Relaxed structures from a DFT study of H on N's site at the threading screw (c-type) dislocation in GaN (P63mc)

They can include metastable forms and reference structures, such as a clean host or a free molecule. Learned potentials proposed many of the starting structures, and made any amorphous part.

The defect in the dipole's cell (Ga336HN335), relaxed in r2SCAN:
672
Lattice="17.5781 -19.2567 2.5678 20.6375 19.2567 -2.5087 0 0 10.3674" pbc="T T T"
N 16.969 10.528 -1.353
N 15.385 13.301 -1.399
N 20.139 10.535 -1.315
N 23.311 10.556 -1.319
N 24.89 13.329 -1.302
N 18.547 13.329 -1.214
N 21.72 13.341 -1.186
N 20.114 16.1 -0.962
N 23.292 16.105 -1.002
Ga 13.765 8.694 -0.918
Ga 26.506 8.724 -0.891
Ga 15.353 11.452 -0.807
Ga 24.911 5.983 -0.667
Ga 16.95 8.694 -0.683
Ga 23.32 8.719 -0.668
Ga 18.526 11.469 -0.665
Ga 24.918 11.476 -0.741
Ga 15.353 5.945 -0.646
Ga 20.134 8.697 -0.598
Ga 21.742 11.48 -0.644
Ga 16.93 14.22 -0.585
Ga 18.541 5.933 -0.478
Ga 21.731 5.947 -0.482
Ga 20.126 14.229 -0.481
Ga 23.324 14.233 -0.524
N 4.252 3.245 -0.252
Ga 16.951 3.196 -0.311
Ga 20.142 3.201 -0.26
Ga 23.324 3.228 -0.327
Ga 18.513 16.969 -0.251
Ga 21.704 16.977 -0.237
Ga 12.198 0.458 0.026
Ga 15.383 0.455 0.002
Ga 18.566 0.454 0.017
Ga 21.738 0.467 0.028
Ga 24.879 0.506 0.004
N 32.802 3.213 0.001
N 7.501 3.232 0.059
N 9.266 0.386 0.236
Ga 2.634 2.296 0.228
Ga 17.006 -2.296 0.331
Ga 23.386 -2.274 0.393
Ga 5.832 2.292 0.351
Ga 34.453 2.267 0.381
N 28.253 -3.174 0.491
Ga 13.823 -2.292 0.486
N 9.06 5.95 0.505
N 31.22 5.963 0.475
Ga 26.566 -2.243 0.625
Ga 31.247 2.241 0.645
N 29.573 3.207 0.644
N 10.631 8.701 0.698
N 29.645 8.727 0.735
Ga 24.985 -5.023 0.79
N 8.945 -3.149 0.775
N 10.743 3.214 0.812
Ga 32.862 5.017 0.849
N 7.424 -5.928 0.916
Ga 12.239 -5.029 0.909
Ga 10.632 -2.248 0.939
Ga 9.055 2.385 0.875
Ga 7.4 5.033 0.874
N 28.056 5.963 0.933
N 12.23 5.944 0.978
N 13.806 8.695 1.041
Ga 10.643 -7.775 1.141
Ga 26.576 -7.787 1.084
N 31.38 -3.165 1.145
N 26.473 8.729 1.068
N 15.396 11.444 1.147
Ga 28.156 -5.004 1.191
Ga 8.996 7.778 1.153
N 24.895 11.5 1.215
N 5.811 -3.163 1.309
N 26.49 3.174 1.348
Ga 29.704 5.018 1.313
N 15.379 5.921 1.312
N 24.894 5.957 1.29
N 16.967 8.694 1.278
N 23.31 8.728 1.292
N 18.538 11.491 1.279
N 21.742 11.507 1.3
Ga 29.748 -7.793 1.447
Ga 9.058 -4.988 1.361
N 13.804 3.135 1.448
Ga 10.59 5.024 1.395
N 20.138 8.732 1.361
N 16.97 14.241 1.367
N 23.314 14.268 1.429
Ga 7.469 -7.774 1.495
N 34.516 -3.158 1.509
Ga 29.734 -2.204 1.537
N 18.556 5.926 1.475
N 21.724 5.941 1.471
Ga 12.176 7.786 1.541
Ga 28.102 7.801 1.546
N 20.138 14.253 1.471
N 16.973 3.159 1.646
N 23.33 3.178 1.629
Ga 13.765 10.534 1.645
Ga 31.33 -5.035 1.68
N 7.162 -0.372 1.66
N 28.245 0.358 1.726
N 20.153 3.168 1.696
Ga 26.515 10.564 1.712
N 18.544 17.006 1.702
N 21.714 17.014 1.717
Ga 5.872 -5.031 1.777
N 1.022 -0.397 1.846
N 4.165 -0.382 1.8
Ga 28.122 2.294 1.846
Ga 26.521 5.055 1.822
Ga 15.371 13.259 1.833
Ga 7.396 -2.254 1.885
N 32.87 -0.367 1.866
N 36.063 -0.399 1.915
Ga 13.759 5.026 1.877
Ga 15.358 7.783 1.853
Ga 24.918 7.812 1.859
Ga 16.956 10.532 1.88
Ga 20.14 10.605 1.893
Ga 23.328 10.565 1.914
Ga 24.927 13.322 1.926
N 12.251 0.287 1.982
N 15.413 0.388 1.958
N 18.588 0.407 1.973
N 21.775 0.414 1.984
N 24.976 0.409 1.968
Ga 18.545 7.792 1.984
Ga 21.737 7.806 1.986
Ga 18.539 13.308 2.012
Ga 21.736 13.324 2.039
Ga 32.897 -2.286 2.147
N 29.535 -0.282 2.055
Ga 12.234 2.216 2.061
Ga 16.952 5.034 2.117
Ga 23.334 5.053 2.102
N 18.61 -16.018 2.248
Ga 4.251 -2.271 2.18
N 2.62 2.36 2.184
Ga 20.144 5.038 2.188
Ga 23.324 16.072 2.224
N 15.392 -16.026 2.302
N 17.015 -2.347 2.286
N 20.209 -2.336 2.271
Ga 8.806 0.341 2.308
Ga 15.382 2.281 2.329
Ga 24.937 2.309 2.295
N 34.439 2.349 2.341
N 5.808 2.385 2.301
Ga 20.126 16.059 2.265
N 13.835 -2.368 2.438
N 23.416 -2.33 2.352
Ga 18.563 2.288 2.411
Ga 21.751 2.298 2.41
N 16.998 -13.289 2.502
N 20.214 -13.283 2.511
N 18.613 -5.08 2.491
N 21.815 -5.071 2.541
N 18.608 -10.552 2.608
N 17.008 -7.819 2.634
N 20.215 -7.813 2.621
N 15.416 -5.088 2.588
N 26.65 -2.343 2.604
Ga 2.602 0.47 2.583
Ga 5.72 0.479 2.581
N 31.226 2.425 2.635
N 13.782 -13.293 2.653
N 23.431 -13.289 2.693
N 15.398 -10.557 2.685
N 21.82 -10.548 2.687
N 25.015 -5.055 2.746
Ga 17.004 -0.463 2.709
Ga 20.183 -0.456 2.714
Ga 23.372 -0.44 2.742
Ga 34.475 0.448 2.685
Ga 31.357 0.546 2.689
Ga 37.652 0.462 2.66
Ga 17.013 -16.966 2.798
N 13.807 -7.822 2.797
N 23.419 -7.805 2.76
Ga 13.844 -0.466 2.759
Ga 26.578 -0.43 2.762
N 8.968 2.268 2.83
N 7.43 5.062 2.828
N 32.84 5.08 2.805
N 25.025 -10.553 2.92
N 12.19 -10.542 2.91
N 12.228 -5.097 2.862
N 10.678 -2.425 2.899
N 26.61 -7.802 3.04
Ga 18.616 -3.21 2.986
Ga 21.805 -3.198 3.023
Ga 4.206 3.217 2.974
Ga 15.412 -14.225 3.124
Ga 18.607 -14.217 3.059
Ga 21.797 -14.217 3.147
N 10.602 -7.776 3.098
N 28.207 -5.065 3.149
Ga 15.441 -3.218 3.072
Ga 10.717 -0.538 3.109
N 9.045 7.767 3.112
Ga 17.013 -11.472 3.238
Ga 20.204 -11.465 3.242
Ga 17.026 -5.968 3.208
Ga 20.21 -5.958 3.188
Ga 25.006 -3.172 3.197
Ga 32.867 3.2 3.223
Ga 15.426 -8.725 3.344
Ga 18.614 -8.716 3.26
Ga 21.801 -8.71 3.327
Ga 23.396 -5.947 3.317
N 9.006 -4.995 3.322
Ga 7.383 3.181 3.272
N 29.622 5.034 3.274
Ga 13.82 -11.473 3.388
Ga 23.391 -11.468 3.405
N 29.794 -7.801 3.404
Ga 13.849 -5.981 3.386
Ga 12.3 -3.246 3.366
N 10.637 4.971 3.357
Ga 24.982 -8.714 3.542
N 7.426 -7.757 3.453
N 29.931 -2.484 3.479
N 12.225 7.752 3.501
N 28.048 7.796 3.505
Ga 12.232 -8.71 3.571
Ga 26.563 -5.955 3.611
N 31.418 -5.086 3.629
N 13.804 10.526 3.602
Ga 10.64 -11.47 3.681
Ga 10.65 -5.939 3.726
N 5.843 -4.978 3.736
Ga 28.195 -3.236 3.713
Ga 8.989 5.925 3.73
Ga 31.279 5.944 3.7
N 26.475 10.562 3.669
N 7.43 -2.171 3.844
N 27.949 2.251 3.801
N 13.809 4.985 3.835
N 26.449 5.042 3.778
N 15.408 7.766 3.812
N 24.865 7.806 3.817
N 16.981 10.539 3.837
N 20.139 10.676 3.808
N 15.383 13.304 3.786
Ga 9.055 -8.699 3.9
Ga 28.159 -8.717 3.872
Ga 29.619 3.213 3.883
Ga 10.59 8.697 3.927
N 23.298 10.566 3.872
N 24.892 13.332 3.883
Ga 29.754 -5.971 4.034
Ga 9.078 -3.168 3.979
N 12.248 2.174 4.006
Ga 10.573 3.138 4.006
N 18.585 7.794 3.961
N 21.695 7.807 3.963
Ga 29.685 8.717 3.964
N 18.539 13.353 3.968
N 21.727 13.364 3.994
Ga 7.474 -5.932 4.142
N 32.981 -2.258 4.095
N 4.258 -2.223 4.135
Ga 29.724 -0.704 4.127
N 16.979 5.013 4.067
N 20.139 5.015 4.134
N 23.293 5.041 4.051
N 24.868 2.279 4.245
Ga 12.166 5.931 4.205
Ga 28.094 5.972 4.162
N 20.114 16.11 4.221
N 23.295 16.114 4.18
N 15.387 2.242 4.282
Ga 13.775 8.697 4.276
Ga 26.496 8.727 4.302
Ga 31.391 -3.305 4.395
N 18.558 2.253 4.364
N 21.727 2.265 4.362
Ga 20.137 8.842 4.389
Ga 15.357 11.454 4.379
Ga 24.915 11.478 4.445
Ga 5.896 -3.173 4.534
N 2.646 0.509 4.536
N 5.853 0.54 4.513
Ga 15.357 5.948 4.54
Ga 24.908 5.986 4.52
Ga 16.975 8.707 4.528
Ga 23.294 8.732 4.543
Ga 18.531 11.503 4.524
Ga 21.735 11.514 4.545
N 31.301 0.413 4.644
N 34.488 0.488 4.638
N 37.67 0.5 4.614
Ga 26.498 3.254 4.576
Ga 16.926 14.232 4.596
Ga 34.519 -3.215 4.734
N 13.777 -0.515 4.715
N 16.976 -0.501 4.663
N 20.159 -0.492 4.668
N 23.316 -0.487 4.694
N 26.4 -0.483 4.722
Ga 13.749 3.197 4.671
Ga 18.554 5.961 4.704
Ga 21.718 5.976 4.7
Ga 20.126 14.24 4.699
Ga 23.328 14.245 4.657
N 17.004 -16.908 4.755
N 18.6 -3.235 4.941
Ga 7.509 -0.401 4.899
Ga 28.006 0.508 4.931
N 4.252 3.244 4.931
Ga 16.957 3.208 4.873
Ga 20.142 3.209 4.923
Ga 23.318 3.24 4.857
Ga 18.512 16.973 4.933
Ga 21.705 16.981 4.947
N 18.604 -14.17 5.013
N 15.391 -3.24 5.028
N 21.809 -3.23 4.98
Ga 4.26 -0.44 5.033
N 15.4 -14.177 5.079
N 21.805 -14.162 5.101
N 20.215 -5.969 5.142
Ga 32.887 -0.497 5.078
Ga 36.082 -0.464 5.14
Ga 1.056 -0.449 5.074
N 10.466 -0.408 5.089
N 17.004 -11.442 5.192
N 20.212 -11.436 5.195
N 18.611 -8.706 5.213
N 17.005 -5.973 5.162
N 25.023 -3.222 5.158
Ga 12.199 0.458 5.21
Ga 15.385 0.46 5.185
Ga 18.567 0.459 5.201
Ga 21.738 0.472 5.211
Ga 24.877 0.51 5.187
N 7.501 3.232 5.243
N 32.802 3.213 5.184
N 13.797 -11.443 5.343
N 15.401 -8.708 5.298
N 21.82 -8.706 5.281
N 13.792 -5.969 5.342
N 23.426 -5.967 5.274
N 12.165 -3.212 5.33
N 23.419 -11.448 5.36
N 9.266 0.387 5.42
Ga 2.634 2.295 5.412
Ga 15.412 -16.056 5.529
Ga 18.601 -16.045 5.476
N 12.191 -8.705 5.527
N 25.025 -8.719 5.499
Ga 17.006 -2.294 5.515
Ga 20.196 -2.289 5.498
Ga 5.832 2.291 5.535
N 10.594 -11.464 5.639
N 26.627 -5.961 5.57
Ga 23.385 -2.272 5.576
Ga 34.453 2.266 5.564
Ga 17.009 -13.301 5.731
Ga 20.196 -13.294 5.74
N 10.586 -5.939 5.686
Ga 18.611 -5.043 5.721
N 28.253 -3.173 5.674
Ga 13.824 -2.29 5.67
N 9.062 5.95 5.689
N 31.218 5.963 5.659
Ga 18.607 -10.547 5.838
N 28.21 -8.73 5.83
Ga 15.423 -5.046 5.818
Ga 21.802 -5.036 5.77
Ga 26.565 -2.242 5.809
Ga 31.248 2.241 5.828
N 29.573 3.207 5.828
Ga 13.825 -13.302 5.88
Ga 23.383 -13.301 5.919
Ga 15.418 -10.55 5.915
Ga 21.799 -10.544 5.916
N 9.01 -8.702 5.857
Ga 17.017 -7.797 5.864
Ga 20.207 -7.792 5.851
N 10.644 8.699 5.885
N 29.631 8.725 5.921
H 20.16 9.5 5.926
Ga 13.827 -7.797 6.027
Ga 23.397 -7.79 5.989
N 29.798 -5.956 5.991
Ga 24.985 -5.023 5.974
N 8.946 -3.149 5.958
N 10.744 3.214 5.996
Ga 32.861 5.017 6.033
Ga 24.99 -10.555 6.148
Ga 12.227 -10.548 6.137
N 7.425 -5.928 6.099
Ga 12.239 -5.029 6.093
Ga 10.633 -2.248 6.123
Ga 9.055 2.386 6.058
Ga 7.401 5.034 6.058
N 28.051 5.962 6.117
N 12.234 5.943 6.162
N 13.844 8.688 6.233
Ga 10.641 -7.775 6.325
Ga 26.577 -7.787 6.268
N 31.379 -3.165 6.329
Ga 9.003 7.778 6.337
N 26.433 8.722 6.259
N 15.414 11.43 6.333
Ga 28.156 -5.004 6.374
N 24.878 11.486 6.4
Ga 9.059 -4.988 6.545
N 5.813 -3.162 6.494
N 26.49 3.173 6.532
Ga 29.701 5.019 6.497
N 15.387 5.913 6.496
N 24.887 5.949 6.473
N 17.106 8.656 6.481
N 23.171 8.69 6.496
N 18.532 11.524 6.486
N 21.749 11.545 6.506
N 16.964 14.252 6.55
Ga 29.751 -7.794 6.631
N 13.803 3.134 6.632
Ga 10.593 5.025 6.579
N 18.548 5.854 6.648
N 21.732 5.868 6.643
N 23.321 14.281 6.611
Ga 7.466 -7.774 6.679
N 34.513 -3.149 6.691
Ga 29.733 -2.204 6.721
Ga 12.198 7.785 6.725
Ga 28.08 7.8 6.73
N 20.138 14.266 6.654
N 7.163 -0.371 6.844
N 16.967 3.137 6.83
N 23.336 3.156 6.813
Ga 13.777 10.529 6.831
Ga 31.329 -5.035 6.865
N 28.245 0.356 6.911
N 20.153 3.125 6.877
Ga 26.503 10.559 6.897
N 18.542 17.011 6.886
N 21.716 17.019 6.902
Ga 5.874 -5.03 6.962
N 1.022 -0.394 7.029
N 4.166 -0.379 6.983
N 32.869 -0.364 7.05
Ga 28.122 2.293 7.029
Ga 26.517 5.056 7.007
Ga 15.432 7.776 7.031
Ga 24.845 7.805 7.037
Ga 15.377 13.25 7.016
Ga 7.397 -2.253 7.069
N 36.062 -0.396 7.098
N 15.41 0.379 7.141
Ga 13.762 5.027 7.062
Ga 16.979 10.504 7.065
Ga 23.306 10.538 7.097
Ga 20.142 10.703 7.114
Ga 24.922 13.314 7.109
N 29.535 -0.283 7.239
N 12.25 0.286 7.166
N 18.585 0.393 7.156
N 21.777 0.401 7.168
N 24.98 0.4 7.151
Ga 12.233 2.216 7.245
Ga 18.791 7.699 7.247
Ga 18.531 13.34 7.204
Ga 21.745 13.357 7.232
Ga 32.895 -2.282 7.331
Ga 16.948 5.014 7.3
Ga 23.338 5.033 7.286
Ga 21.489 7.712 7.251
N 18.61 -16.018 7.431
Ga 4.253 -2.267 7.363
N 2.621 2.361 7.368
Ga 20.144 4.987 7.361
Ga 20.126 16.068 7.45
Ga 23.328 16.079 7.409
N 15.392 -16.026 7.486
N 17.014 -2.352 7.469
N 20.209 -2.342 7.455
N 23.417 -2.336 7.536
Ga 8.806 0.342 7.492
Ga 15.377 2.271 7.513
Ga 24.942 2.299 7.479
N 5.809 2.386 7.484
N 34.439 2.35 7.524
N 13.833 -2.371 7.622
Ga 18.557 2.272 7.596
Ga 21.757 2.281 7.595
N 16.998 -13.29 7.686
N 20.214 -13.284 7.694
N 18.613 -5.082 7.675
N 21.816 -5.073 7.724
N 13.782 -13.294 7.837
N 18.608 -10.552 7.792
N 17.008 -7.821 7.817
N 20.215 -7.814 7.805
N 15.415 -5.091 7.772
N 26.651 -2.347 7.788
Ga 2.603 0.472 7.767
Ga 5.721 0.48 7.764
Ga 37.652 0.464 7.844
N 31.226 2.426 7.818
N 23.432 -13.289 7.876
N 15.396 -10.558 7.869
N 21.821 -10.549 7.871
N 23.421 -7.807 7.944
N 25.017 -5.058 7.93
Ga 13.842 -0.47 7.943
Ga 17.001 -0.47 7.894
Ga 20.183 -0.462 7.898
Ga 23.375 -0.447 7.926
Ga 26.58 -0.435 7.947
Ga 34.474 0.45 7.868
Ga 31.355 0.547 7.873
Ga 17.013 -16.967 7.981
N 13.805 -7.823 7.981
N 12.227 -5.099 8.046
N 8.967 2.268 8.013
N 7.429 5.062 8.012
N 32.84 5.08 7.989
N 25.029 -10.554 8.104
N 12.186 -10.543 8.094
N 10.677 -2.427 8.083
Ga 18.607 -14.218 8.242
N 26.614 -7.804 8.225
Ga 18.615 -3.213 8.169
Ga 21.806 -3.201 8.207
Ga 4.206 3.217 8.158
Ga 15.412 -14.226 8.308
Ga 21.797 -14.217 8.331
N 10.598 -7.778 8.282
N 28.209 -5.068 8.333
Ga 15.44 -3.221 8.256
Ga 10.716 -0.54 8.293
N 9.042 7.767 8.294
Ga 17.013 -11.472 8.422
Ga 20.204 -11.466 8.425
Ga 18.614 -8.717 8.444
Ga 17.025 -5.969 8.392
Ga 20.21 -5.959 8.372
Ga 25.007 -3.175 8.381
Ga 32.867 3.2 8.406
Ga 15.425 -8.726 8.528
Ga 21.802 -8.711 8.511
Ga 23.396 -5.949 8.501
N 9.004 -4.997 8.506
Ga 7.383 3.181 8.455
N 10.636 4.971 8.541
N 29.623 5.034 8.458
Ga 13.818 -11.473 8.571
Ga 23.393 -11.468 8.588
N 7.418 -7.761 8.637
N 29.802 -7.806 8.588
Ga 13.848 -5.982 8.57
Ga 12.298 -3.248 8.55
Ga 24.984 -8.715 8.726
N 29.933 -2.486 8.663
N 12.218 7.751 8.682
N 28.054 7.795 8.686
Ga 12.23 -8.71 8.754
Ga 26.565 -5.957 8.795
N 31.422 -5.092 8.814
N 13.8 10.526 8.786
Ga 10.632 -11.47 8.864
Ga 10.649 -5.94 8.91
N 5.839 -4.983 8.92
Ga 28.196 -3.239 8.898
Ga 8.988 5.925 8.913
Ga 31.281 5.944 8.883
N 26.479 10.562 8.852
N 7.429 -2.173 9.028
N 27.951 2.249 8.985
N 13.804 4.982 9.02
N 26.453 5.039 8.962
N 15.391 7.759 8.983
N 24.881 7.798 8.988
Ga 9.05 -8.7 9.084
Ga 28.164 -8.718 9.056
Ga 29.62 3.213 9.066
Ga 10.585 8.697 9.108
Ga 29.69 8.717 9.145
Ga 29.757 -5.975 9.218
Ga 9.077 -3.17 9.163
N 12.246 2.172 9.19
Ga 10.571 3.137 9.189
N 23.304 5.02 9.24
N 18.546 7.747 9.203
N 21.732 7.763 9.206
Ga 7.471 -5.936 9.326
N 32.978 -2.254 9.279
N 4.261 -2.219 9.319
Ga 29.725 -0.707 9.311
N 16.967 4.991 9.256
N 20.139 4.999 9.319
Ga 28.096 5.972 9.345
N 24.874 2.27 9.43
Ga 12.164 5.93 9.389
N 15.381 2.233 9.467
N 21.729 2.256 9.549
Ga 31.393 -3.308 9.579
N 18.556 2.245 9.55
Ga 5.895 -3.175 9.718
N 2.647 0.511 9.72
N 5.854 0.542 9.697
N 16.975 -0.504 9.848
N 31.3 0.415 9.828
N 34.488 0.49 9.822
N 37.67 0.502 9.798
Ga 26.5 3.251 9.758
N 17.004 -16.907 9.938
Ga 34.515 -3.208 9.92
N 13.774 -0.518 9.899
N 20.158 -0.497 9.852
N 23.317 -0.491 9.879
N 26.402 -0.487 9.907
Ga 13.747 3.195 9.854
N 18.6 -3.237 10.125
Ga 7.508 -0.402 10.083
Ga 28.007 0.506 10.114
N 18.604 -14.169 10.197
N 15.391 -3.241 10.212
N 21.809 -3.232 10.164
Ga 4.261 -0.438 10.218
N 15.4 -14.176 10.263
N 21.805 -14.162 10.284
N 17.005 -5.974 10.346
N 20.215 -5.97 10.326
N 25.023 -3.224 10.342
Ga 32.886 -0.495 10.262
Ga 36.081 -0.461 10.324
Ga 1.057 -0.446 10.258
N 10.466 -0.409 10.273
N 17.004 -11.442 10.375
N 20.211 -11.436 10.379
N 18.611 -8.706 10.397
N 13.797 -11.443 10.526
N 23.418 -11.448 10.543
N 15.401 -8.708 10.482
N 21.82 -8.706 10.465
N 13.792 -5.969 10.526
N 23.426 -5.968 10.457
N 12.164 -3.213 10.514
Ga 15.412 -16.055 10.712
Ga 18.601 -16.044 10.659
N 12.192 -8.705 10.711
N 25.024 -8.719 10.682
Ga 20.196 -2.291 10.682
N 10.596 -11.464 10.821
N 26.627 -5.961 10.754
Ga 17.009 -13.301 10.915
Ga 20.196 -13.294 10.923
N 10.586 -5.939 10.869
Ga 18.611 -5.044 10.904
Ga 18.607 -10.547 11.022
N 9.011 -8.702 11.04
N 28.208 -8.729 11.013
Ga 17.017 -7.797 11.048
Ga 20.207 -7.793 11.035
Ga 15.423 -5.047 11.002
Ga 21.801 -5.037 10.953
Ga 13.825 -13.302 11.063
Ga 23.383 -13.3 11.102
Ga 15.419 -10.55 11.098
Ga 21.798 -10.544 11.099
Ga 13.827 -7.797 11.211
Ga 23.396 -7.79 11.173
N 29.798 -5.956 11.175
Ga 24.988 -10.555 11.331
Ga 12.229 -10.548 11.32
